Relaxed surfaces of PdTe7O15 (P1)

Miller indices refer to the conventional cell with roughly a = 5.3 Å, b = 5.5 Å, c = 12.0 Å, alpha = 90.0°, beta = 90.0°, gamma = 90.0°. A slab's termination, or an adsorbate's site, needn't be the most stable one. Unless it was free, the lattice is the bulk crystal's, which may come from another functional.

A (001) slab (15 O, 1 Pd and 7 Te atoms), relaxed in r2SCAN+rVV10 with the first 8 atoms held:
23
Lattice="5.1833 0 0 -0.1232 5.5902 0 0 0 24.376" pbc="T T F"
Te 4.855 2.26 10.573
Te 2.05 5.083 10.58
O 0.692 0.575 11.173
O 1.093 3.387 11.252
O 3.404 0.846 13.121
O 3.608 3.596 13.156
Te 4.562 5.183 13.815
Te 2.305 2.363 13.927
O 3.214 2.56 7.133
O 3.731 5.368 7.16
Te 2.351 0.847 7.674
Te 4.679 3.67 7.713
O 0.356 2.039 8.801
O 1.402 4.787 8.806
O 2.933 1.144 9.463
O 4.035 3.917 9.487
O 1.33 3.949 14.858
O 3.852 5.085 15.526
O 3.091 2.186 15.597
Pd 4.738 1.199 16.251
Te 1.591 4.024 16.806
O 1.057 0.179 17.018
O 0.15 2.896 17.16

A (001) slab (15 O, 1 Pd and 7 Te atoms), relaxed in r2SCAN+rVV10 with the first 9 atoms held:
23
Lattice="5.1833 0 0 -0.1232 5.5902 0 0 0 24.4882" pbc="T T F"
O 3.094 2.203 9.626
Pd 4.73 1.206 10.32
Te 1.658 4.034 10.802
O 1.015 0.149 11.119
O 0.239 2.875 11.255
O 3.29 0.149 13.236
O 2.709 2.947 13.248
Te 1.801 1.237 13.756
Te 4.182 4.069 13.823
O 3.391 0.844 7.14
O 3.683 3.61 7.166
Te 4.568 5.22 7.845
Te 2.361 2.404 7.931
O 1.297 3.948 8.868
O 3.858 5.099 9.554
O 4.977 2.406 14.874
O 0.891 5.148 14.886
O 2.409 1.506 15.554
O 3.503 4.295 15.592
Te 4.348 2.638 16.662
Te 1.486 5.464 16.672
O 0.097 0.932 17.19
O 0.632 3.736 17.232
